Relaxed structures: In0.125Al0.1875Ga0.6875As/Ge on Ge(110)

Each layer is strained to the substrate's lattice, and an alloy is one quasirandom cell.

Bulk In0.125Al0.1875Ga0.6875As, strained in its (110) plane (3 Al, 16 As, 11 Ga and 2 In atoms), relaxed in r2SCAN+rVV10:
32
Lattice="7.9903 0 0 0 11.3 0 0 0 8.1249" pbc="T T T"
As 5.983 9.987 0.925
Ga 0.021 0.032 0.998
Ga 3.98 0.033 0.999
As 1.996 4.207 1.002
As 5.993 4.226 1.014
Ga 0.011 5.634 0.988
Ga 3.983 5.631 0.997
As 2.015 9.903 1.018
As 0.094 7.056 2.944
As 0 1.407 3.047
As 3.995 1.384 3.035
Al 2.012 2.801 3.029
Al 5.979 2.804 3.031
Al 2.019 8.499 3.032
In 5.97 8.508 3.035
As 3.903 6.966 3.052
Ga 0.017 0.029 5.097
Ga 3.978 0.028 5.098
As 2.085 4.123 5.084
As 5.904 4.143 5.078
In 0.011 5.642 5.096
Ga 3.982 5.625 5.102
As 1.998 9.879 5.079
As 5.992 9.962 5.173
As 0.013 1.432 7.11
As 3.981 1.411 7.123
Ga 2.01 2.814 7.124
Ga 5.979 2.81 7.125
As 3.994 7.059 7.111
Ga 2.013 8.509 7.126
Ga 5.973 8.511 7.128
As 7.987 7.144 7.199

A superlattice of the two layers (6 Al, 32 As, 22 Ga, 64 Ge and 4 In atoms), relaxed in r2SCAN:
128
Lattice="7.9903 0 0 0 11.3 0 0 0 32.2305" pbc="T T T"
Ga 0.015 5.594 0.945
As 5.992 9.938 0.917
Ga 0.029 0.01 0.99
Ga 3.976 0.011 0.96
As 2 4.149 1.037
Ga 3.983 5.601 0.999
As 2.011 9.85 1.045
As 5.993 4.177 1.065
As 0.095 6.974 2.937
Al 2.016 2.695 3.041
Al 5.977 2.7 3.049
Al 2.021 8.408 3.044
In 5.967 8.422 3.024
As 0 1.313 3.08
As 3.998 1.278 3.053
As 3.902 6.879 3.084
As 2.086 4.039 5.081
As 5.905 4.061 5.078
Ga 3.983 5.54 5.123
In 0.012 5.561 5.093
As 1.998 9.794 5.084
Ga 0.017 11.242 5.118
Ga 3.98 11.238 5.115
As 5.994 9.872 5.17
As 0.013 1.347 7.122
As 3.983 1.329 7.13
Ga 2.01 2.731 7.122
Ga 5.981 2.727 7.124
As 3.994 6.975 7.123
Ga 2.013 8.422 7.126
Ga 5.975 8.424 7.129
As 7.988 7.056 7.202
As 1.997 4.124 9.121
As 5.993 4.145 9.129
Ga 3.983 5.547 9.125
Ga 0.012 5.551 9.116
As 2.014 9.82 9.133
As 5.984 9.901 9.05
Ga 0.02 11.247 9.127
Ga 3.981 11.248 9.127
Al 2.011 2.713 11.139
Al 5.978 2.719 11.136
As 0.094 6.971 11.077
Al 2.018 8.414 11.139
As 3.996 1.302 11.159
As 7.989 1.326 11.168
As 3.9 6.885 11.176
In 5.97 8.425 11.164
As 2.085 4.019 13.195
As 5.903 4.054 13.172
In 0.014 5.547 13.226
Ga 3.977 5.525 13.211
As 1.997 9.797 13.17
Ga 0.019 11.245 13.212
Ga 3.977 11.242 13.22
As 5.994 9.882 13.304
As 0.006 1.378 15.211
As 3.987 1.353 15.239
As 3.991 7.019 15.18
Ga 2.01 2.787 15.288
Ga 5.978 2.785 15.257
As 7.989 7.107 15.305
Ga 2.018 8.492 15.253
Ga 5.966 8.486 15.303
Ge 1.995 4.284 17.205
Ge 5.992 4.274 17.191
Ge 2.007 9.928 17.215
Ge 5.98 9.926 17.248
Ge 3.994 0.034 17.299
Ge 7.988 0.025 17.263
Ge 3.996 5.689 17.253
Ge 7.987 5.691 17.297
Ge -0.001 1.509 19.221
Ge 3.993 1.523 19.238
Ge 1.993 2.93 19.241
Ge 5.994 2.928 19.236
Ge 3.995 7.156 19.225
Ge 1.995 8.566 19.243
Ge 7.988 7.153 19.256
Ge 5.993 8.567 19.266
Ge -0.001 0.087 21.225
Ge 3.993 0.089 21.23
Ge 1.995 4.322 21.249
Ge 5.993 4.321 21.246
Ge -0.001 5.734 21.247
Ge 3.994 5.733 21.226
Ge 1.997 9.972 21.244
Ge 5.99 9.975 21.255
Ge 0 1.496 23.23
Ge 3.993 1.496 23.234
Ge 1.997 2.909 23.245
Ge 5.991 2.908 23.245
Ge 3.994 7.145 23.231
Ge 7.989 7.148 23.24
Ge 1.997 8.561 23.246
Ge 5.991 8.561 23.247
Ge 0 0.085 25.233
Ge 3.994 0.086 25.233
Ge 1.997 4.317 25.246
Ge 5.992 4.317 25.249
Ge 0 5.732 25.232
Ge 3.994 5.732 25.234
Ge 1.998 9.971 25.249
Ge 5.991 9.975 25.239
Ge 0.001 1.492 27.237
Ge 3.994 1.493 27.234
Ge 1.998 2.909 27.25
Ge 3.997 7.145 27.233
Ge 7.989 7.149 27.221
Ge 5.992 8.56 27.229
Ge 5.992 2.906 27.256
Ge 1.998 8.559 27.251
Ge 3.998 0.089 29.234
Ge 7.989 0.087 29.24
Ge 1.997 4.346 29.237
Ge 3.999 5.75 29.242
Ge 7.989 5.751 29.217
Ge 5.993 9.972 29.225
Ge 5.995 4.333 29.255
Ge 1.999 9.975 29.257
Ge 1.998 2.864 31.182
Ge 5.996 2.857 31.218
Ge 1.998 8.499 31.22
Ge 5.995 8.5 31.178
Ge 0.012 1.456 31.265
Ge 3.987 1.465 31.251
Ge 0 7.086 31.256
Ge 3.997 7.089 31.291
